Relaxed structures: amorphous Zn79In13Sn8 oxide

A learned potential made each cell by melting and quenching, and DFT then relaxed it at 0 K.

A cell of the glass, with its volume free (In6O54Sn4Zn37), relaxed in r2SCAN+rVV10:
101
Lattice="10.774 0 0 0 10.774 0 0 0 10.774" pbc="T T T"
Zn 1.888 6.65 0.123
O 1.255 8.79 0.214
Zn 8.981 2.533 0.462
In 7.496 7.706 0.51
O 4.513 2.207 0.729
O 7.264 3.462 0.782
O 3.48 10.204 0.961
O 0.505 5.842 1.189
O 8.618 6.05 1.219
O 3.391 7.329 1.151
O 9.119 8.837 1.162
Zn 0.514 3.865 1.298
Sn 2.876 1.458 1.547
Zn 8.646 10.696 1.495
O 6.834 0.447 1.729
Zn 6.072 2.232 1.802
In 5.344 9.839 1.942
Sn 2.222 8.943 2.085
O 1.995 3.137 2.154
Zn 8.096 4.481 2.248
O 6.153 7.745 2.183
O 9.655 3.217 2.269
In 10.064 6.623 2.794
Zn 4.461 6.975 2.838
O 1.324 10.638 2.822
O 3.852 1.049 3.239
O 9.149 0.406 3.347
O 0.936 7.987 3.333
O 3.815 8.884 3.342
O 6.333 2.398 3.725
Zn 2.258 4.342 3.663
Zn 7.146 8.331 3.744
Zn 9.995 2.134 3.791
In 10.42 9.637 3.906
O 8.412 5.326 4.01
O 3.353 5.924 3.978
O 8.992 8.069 3.974
Zn 7.334 0.693 4.083
O 0.572 5.404 4.134
O 6.078 9.983 4.105
Zn 2.191 0.968 4.38
Zn 4.574 2.319 4.624
Zn 7.272 3.649 4.78
O 2.805 3.046 5.007
Zn 1.713 6.913 4.964
O 5.724 7.51 5.041
Zn 9.97 4.549 5.123
O 0.486 1.563 5.158
Sn 4.536 9.253 5.291
O 8.875 2.874 5.427
Zn 7.4 6.362 5.369
Zn 4.508 5.884 5.52
O 6.19 4.866 5.718
O 3.2 0.042 5.849
O 7.986 0.144 6.008
O 2.998 8.161 6.018
O 10.689 9.652 5.993
Zn 9.86 0.721 6.289
Zn 1.348 3.035 6.271
O 5.158 2.203 6.528
Zn 7.446 9.137 6.511
Zn 1.788 9.665 6.66
O 8.143 7.405 6.832
O 10.671 4.177 6.927
O 0.909 7.031 6.886
Zn 6.49 0.935 6.958
O 5.658 9.704 6.981
Zn 3.537 1.364 7.316
O 3.905 5.473 7.271
Zn 5.635 4.027 7.373
Zn 8.945 3.318 7.471
In 10.079 8.19 7.49
Zn 2.873 7.057 7.777
O 9.673 1.591 8.018
O 2.143 2.598 8.04
Zn 0.464 5.515 8.119
O 7.538 4.314 8.278
Zn 7.794 6.248 8.41
O 1.153 10.277 8.427
Zn 3.154 4.243 8.651
O 6.666 0.862 8.912
O 9.049 9.311 8.884
Zn 5.531 9.864 8.939
O 3.991 0.381 8.964
O 9.698 6.509 8.96
Zn 8.485 0.39 9.099
O 3.517 8.363 9.111
O 4.934 3.647 9.165
In 0.541 1.834 9.262
O 2.003 5.684 9.274
Zn 5.157 1.805 9.754
Sn 2.552 10.024 9.827
O 6.41 6.419 9.928
Zn 6.48 4.427 10.068
O 10.423 3.562 10.274
Zn 4.725 7.487 10.377
Zn 10.241 9.368 10.431
Zn 9.884 5.523 10.568
O 5.947 9.069 10.638
O 9.569 0.756 10.721
O 1.752 1.019 10.713

A cell of the glass, with its volume free (In6O54Sn4Zn37), relaxed in r2SCAN+rVV10:
101
Lattice="10.7816 0 0 0 10.7816 0 0 0 10.7816" pbc="T T T"
O 6.664 5.017 0.115
Zn 2.055 3.312 0.229
O 10.254 9.093 0.264
O 4.135 7.148 0.422
Zn 7.575 3.339 0.612
Zn 7.633 6.606 0.796
O 2.12 9.627 0.784
Zn 4.899 5.339 0.903
O 10.14 1.315 0.961
Zn 10.57 4.947 1.079
O 7.395 10.137 1.162
Zn 5.566 0.258 1.262
O 1.304 6.271 1.356
Zn 0.313 10.361 1.536
Zn 2.642 0.657 1.628
O 6.567 2.049 1.598
Zn 10.772 7.693 1.593
O 9.308 6.443 1.708
Zn 3.402 8.435 1.716
Zn 8.272 0.908 1.769
O 9.134 3.653 1.857
O 1.268 3.623 2.042
Zn 6.75 8.796 2.371
O 6.585 6.848 2.502
O 4.924 9.409 2.455
O 4.206 1.127 2.587
O 4.323 4.744 2.641
Sn 10.612 2.382 2.756
Zn 2.353 5.311 2.795
O 1.192 0.854 3.017
In 5.107 2.874 3.119
O 0.395 8.902 3.099
O 3.188 7.194 3.254
Zn 8.431 7.072 3.449
O 9.137 1.033 3.538
Zn 8.317 4.151 3.529
Zn 5.031 6.681 3.725
O 8.241 8.956 3.726
Zn 4.546 10.487 3.968
Zn 1.815 8.179 4.102
Zn 9.832 9.949 4.123
O 6.813 3.292 4.329
O 10.108 3.441 4.468
O 8.612 5.659 4.643
O 1.643 5.199 4.714
Zn 7.734 1.582 4.845
Zn 1.56 0.567 4.942
O 6.127 0.462 4.965
O 5.716 8.091 5.107
Zn 7.015 9.526 5.119
O 4.211 2.896 5.174
Sn 10.464 5.32 5.324
O 3.363 10.751 5.484
Zn 2.458 3.554 5.682
O 4.818 5.707 5.658
Zn 5.772 3.984 5.815
O 10.454 7.249 5.815
O 0.055 10.31 5.752
O 1.225 2.145 6.018
Zn 2.871 6.188 6.013
O 2.467 8.054 5.973
Zn 4.703 1.329 6.227
O 8.47 1.704 6.642
Zn 10.165 2.687 6.592
Zn 0.756 8.645 6.609
Sn 5.844 7.053 6.784
O 7.978 9.299 6.78
Zn 3.531 9.408 6.869
Zn 9.066 7.692 7.134
O 10.317 4.569 7.161
O 2.486 4.813 7.329
O 7.668 6.387 7.343
In 9.497 10.742 7.488
O 6.055 3.639 7.728
Zn 1.636 1.462 7.806
O 5.145 8.73 7.797
O 5.526 0.833 7.956
Zn 6.659 10.034 8.038
O 3.361 2.24 8.113
O 10.41 8.925 8.168
Zn 7.285 1.964 8.275
O 10.658 1.467 8.432
O 2.482 10.28 8.417
In 4.109 4.239 8.474
Zn 0.836 5.187 8.495
O 5.235 6.156 8.552
In 7.241 5.025 8.852
O 8.056 0.127 9.088
O 1.527 6.989 9.101
Sn 3.925 0.687 9.3
O 8.232 3.213 9.53
In 1.123 8.966 9.685
In 5.312 8.064 9.836
Zn 10.059 2.428 9.994
O 0.415 4.08 10.125
O 7.352 7.828 10.089
O 3.491 4.532 10.438
Zn 8.433 9.489 10.407
O 4.956 10.158 10.36
Zn 2.464 6.256 10.579
O 2.872 1.582 10.747

A cell of the glass, with its volume free (In6O52Sn3Zn37), relaxed in r2SCAN+rVV10:
98
Lattice="10.7073 0 0 0 10.7073 0 0 0 10.7073" pbc="T T T"
O 0.851 1.237 0.156
O 6.329 6.894 0.218
Sn 7.501 8.658 0.242
Zn 2.628 2.037 0.575
In 4.052 10.015 0.661
Zn 10.136 0.067 0.844
O 6.787 4.324 0.757
O 8.87 7.193 0.89
O 9.398 4.315 1.114
O 1.547 3.983 1.256
Zn 2.768 7.341 1.357
O 6.428 1.791 1.563
O 3.768 5.67 1.611
O 0.851 6.998 1.593
Zn 5.692 5.813 1.791
O 3.546 0.966 1.923
O 9.092 1.427 1.883
Sn 7.987 3.089 1.875
O 6.952 9.266 2.093
Zn 0.146 5.221 2.17
O 3.654 8.843 2.367
O 0.224 9.965 2.468
Zn 7.5 0.265 2.722
Zn 5.107 1.912 2.933
Zn 2.892 4.447 2.855
Zn 10.379 8.007 2.914
Zn 1.966 9.465 3.187
Zn 10.304 0.938 3.428
O 6.643 6.11 3.363
Zn 2.519 1.497 3.621
Zn 7.094 7.929 3.565
O 3.851 2.998 3.791
O 7.784 3.443 3.782
Zn 4.714 9.761 3.832
O 10.098 5.43 3.959
O 0.824 2.178 4.057
O 6.009 0.714 4.2
O 8.945 8.062 4.186
Zn 8.095 5.315 4.305
O 8.677 0.516 4.39
O 1.213 8.078 4.377
O 2.982 10.523 4.545
Zn 0.37 3.933 4.724
O 2.215 4.79 4.667
Zn 7.627 2.023 5.04
O 5.951 8.774 4.965
Zn 1.981 6.542 5.311
Zn 8.89 9.655 5.374
Zn 3.352 3.456 5.629
Zn 9.904 6.907 5.686
Zn 6.446 10.502 5.936
Zn 1.094 9.129 5.962
O 8.328 5.854 6.263
Zn 3.248 0.265 6.431
Zn 4.838 8.341 6.486
O 10.648 3.733 6.6
O 3.29 7.232 6.555
O 10.021 8.748 6.567
O 2.586 2.011 6.804
O 7.586 2.762 6.756
O 0.752 6.532 6.952
O 4.897 10.264 7.074
O 4.402 3.96 7.22
O 7.862 10.484 7.24
Zn 0.629 2.1 7.307
O 2.143 9.658 7.447
In 8.904 4.23 7.589
Zn 4.138 5.783 7.599
Zn 7.305 6.752 7.635
Zn 6.12 3.427 7.843
O 5.475 7.172 7.937
O 10.516 0.564 8.07
Zn 0.938 4.992 8.069
Zn 8.13 1.403 8.308
In 2.053 7.713 8.359
In 9.352 9.413 8.416
Zn 3.263 2.808 8.522
O 7.213 4.981 8.71
Zn 5.264 0.2 8.824
O 1.366 3.288 8.915
O 6.207 1.856 9.026
O 2.662 5.796 9.015
O 8.123 7.787 9.081
O 9.025 2.832 9.241
In 1.438 10.668 9.212
O 10.026 5.502 9.521
O 0.491 8.693 9.488
O 3.389 0.536 9.729
Zn 5 7.675 9.71
O 5.765 9.562 10.202
O 3.897 3.234 10.336
O 3.232 8.243 10.308
Sn 8.096 5.636 10.438
O 8.782 10.116 10.387
In 10.666 3.193 10.455
Zn 10.583 7.204 10.575
Zn 5.735 2.753 10.659
Zn 2.887 4.879 10.689

A cell of the glass, with its volume free (In6O54Sn4Zn37), relaxed in r2SCAN+rVV10:
101
Lattice="10.706 0 0 0 10.706 0 0 0 10.706" pbc="T T T"
O 0.422 0.514 0.039
Zn 1.958 2.236 0.054
Zn 4.819 4.665 0.165
Zn 9.866 7.899 0.234
Zn 6.767 2.304 0.262
Zn 4.285 0.048 0.439
O 0.489 3.434 0.379
Zn 2.314 7.66 0.435
Zn 0.481 5.366 0.548
Zn 7.665 5.614 0.478
Zn 5.09 8.066 1.021
O 8.374 8.712 1.199
O 3.102 1.387 1.344
O 0.709 8.433 1.362
Zn 9.628 2.971 1.551
Zn 0.833 10.385 1.639
O 6.378 6.79 1.791
O 3.499 7.43 2.01
O 4.893 4.4 2.078
O 8.399 4.509 2.142
O 4.884 9.846 2.105
O 6.338 2.006 2.176
O 0.729 5.627 2.415
In 4.242 2.451 2.689
Zn 6.747 3.862 2.878
Sn 7.653 7.917 2.927
Zn 0.621 7.515 3.038
Zn 6.164 0.273 3.085
O 10.235 2 3.076
Zn 4.885 6.134 3.085
In 3.229 9.189 3.235
O 1.645 10.57 3.298
Zn 9.701 5.294 3.482
O 9.398 7.306 3.675
Zn 1.953 5.078 3.815
O 7.358 9.685 3.784
O 2.74 3.247 3.993
In 1.294 1.744 4.171
O 4.996 1.251 4.452
Zn 9.141 2.674 4.467
O 6.549 7.005 4.477
O 3.671 5.777 4.582
O 1.679 8.195 4.585
O 5.948 3.901 4.741
O 8.77 4.462 5.046
O 0.507 5.661 5.01
O 4.268 9.064 5.046
Zn 8.437 10.188 5.268
Zn 4.075 4.011 5.415
Zn 7.093 5.38 5.491
Zn 10.268 7.389 5.514
O 8.152 1.403 5.564
Zn 6.34 2.18 5.608
Zn 3.999 0.198 5.738
O 0.151 2.598 5.835
Zn 6.077 8.437 5.775
Zn 1.18 9.783 5.788
O 2.137 0.768 5.885
In 3.177 7.345 5.876
O 10.022 9.292 5.969
In 10.399 4.6 6.596
O 7.316 9.519 6.789
Zn 9.401 1.769 7.03
Zn 1.619 2.232 7.217
O 3.52 3.425 7.198
O 4.845 7.678 7.216
O 2.187 6.234 7.277
O 9.951 6.584 7.312
O 7.038 5.491 7.408
O 4.611 0.149 7.615
O 6.179 2.255 7.598
O 2.006 9.069 7.576
Zn 9.141 9.439 7.82
O 9.032 3.469 7.938
Zn 6.596 0.234 8.022
O 10.35 0.54 8.127
O 0.984 3.902 8.241
Zn 0.842 7.293 8.303
Zn 7.145 3.797 8.372
Zn 5.761 6.487 8.482
In 4.006 9.031 8.548
Sn 4.311 2.033 8.556
Zn 8.566 6.382 8.567
Sn 2.692 4.958 8.715
O 2.355 1.286 8.868
Sn 1.183 10.275 9.087
O 10.476 8.717 9.208
O 7.972 10.329 9.246
Zn 10.082 3.465 9.523
O 4.25 6.006 9.56
O 7.191 7.064 9.675
O 3.48 3.46 9.907
O 1.608 6.287 9.949
Zn 9.314 0.679 10.049
O 5.388 1.269 10.055
O 6.611 4.168 10.241
O 5.317 9.126 10.167
O 2.697 9.434 10.219
Zn 7.253 8.894 10.298
O 9.495 5.973 10.433
O 8.682 2.33 10.688

A cell of the glass, with its volume free (In6O54Sn4Zn37), relaxed in r2SCAN+rVV10:
101
Lattice="10.6444 0 0 0 10.6444 0 0 0 10.6444" pbc="T T T"
O 4.696 1.46 0.127
O 8.365 1.979 0.086
Sn 3.249 10.603 0.084
O 1.787 1.367 0.211
In 1.472 4.507 0.171
O 8.055 5.305 0.187
O 0.165 6.283 0.213
O 1.642 9.162 0.198
Zn 4.356 7.306 0.317
Zn 9.167 3.657 0.392
O 8.854 8.675 0.528
Zn 6.574 1.734 0.789
O 2.759 6.395 1.166
Zn 0.034 9.011 1.33
O 6.932 10.498 1.343
O 3.088 3.636 1.372
O 10.05 0.202 1.633
O 6.208 3.501 1.622
Sn 6.506 5.507 1.616
O 10.534 4.155 1.702
O 5.987 7.544 1.777
Zn 1.113 0.882 2.05
Zn 9.906 6.003 2.078
O 3.429 10.58 2.135
Zn 7.822 8.197 2.167
Zn 3.623 2.076 2.417
Zn 5.442 10.507 2.492
Zn 3.404 5.06 2.646
Zn 8.42 0.382 2.674
Zn 1.786 7.059 2.682
O 8.077 6.104 2.779
O 0.024 7.726 2.796
Zn 0.778 3.479 3.165
O 5.131 5.447 3.328
O 5.143 1.67 3.496
O 1.936 2.028 3.473
O 8.183 2.063 3.493
Zn 6.504 3.067 3.535
Zn 5.208 7.528 3.651
O 8.348 9.29 3.668
O 1.683 5.237 3.798
O 3.204 7.619 3.943
O 1.06 10.255 3.879
In 3.074 9.664 4.082
O 5.241 9.553 4.159
In 10.201 8.932 4.615
Zn 7.758 5.757 4.731
O 10.585 2.881 4.976
Zn 5.267 0.88 5.232
O 6.716 4.065 5.221
Zn 0.229 4.782 5.184
O 9.545 6.131 5.181
Zn 7.046 9.118 5.193
Sn 1.196 1.254 5.313
O 6.432 7.137 5.252
Zn 5.176 5.379 5.45
Zn 2.307 6.574 5.39
In 8.66 1.879 5.473
O 3.047 0.425 5.62
O 7.186 0.359 5.85
O 10.124 0.309 5.901
O 0.96 7.88 5.864
O 3.376 5.25 6.269
O 8.815 8.534 6.479
O 5.15 1.767 7.034
Sn 10.122 6.972 6.959
Zn 6.307 3.496 7.107
O 0.59 5.14 7.087
O 5.423 9.08 7.138
O 1.676 2.14 7.232
O 8.418 2.841 7.315
Zn 2.165 4.021 7.336
Zn 6.583 7.472 7.325
Zn 3.391 1.157 7.459
O 5.771 5.583 7.505
Zn 9.089 10.162 7.523
Zn 6.195 0.133 7.578
Zn 9.721 4.137 7.988
O 8.793 5.864 8.085
Zn 3.966 5.747 8.18
Zn 4.088 8.812 8.401
O 0.055 7.924 8.659
O 2.841 10.386 8.666
O 10.296 0.25 8.903
Zn 7.691 2.023 8.924
Zn 1.044 9.57 8.892
O 7.577 10.641 8.918
O 3.203 7.248 9.02
O 6.279 3.398 9.105
Zn 0.806 1.798 9.166
O 2.937 4.249 9.172
Zn 6.795 5.407 9.213
O 7.053 7.616 9.243
O 0.003 3.516 9.591
In 9.047 7.047 9.865
Zn 1.642 7.297 10.128
Zn 6.709 9.271 10.272
In 4.554 3.525 10.378
O 4.687 9.181 10.387
Zn 9.158 0.161 10.515
O 5.247 5.559 10.634
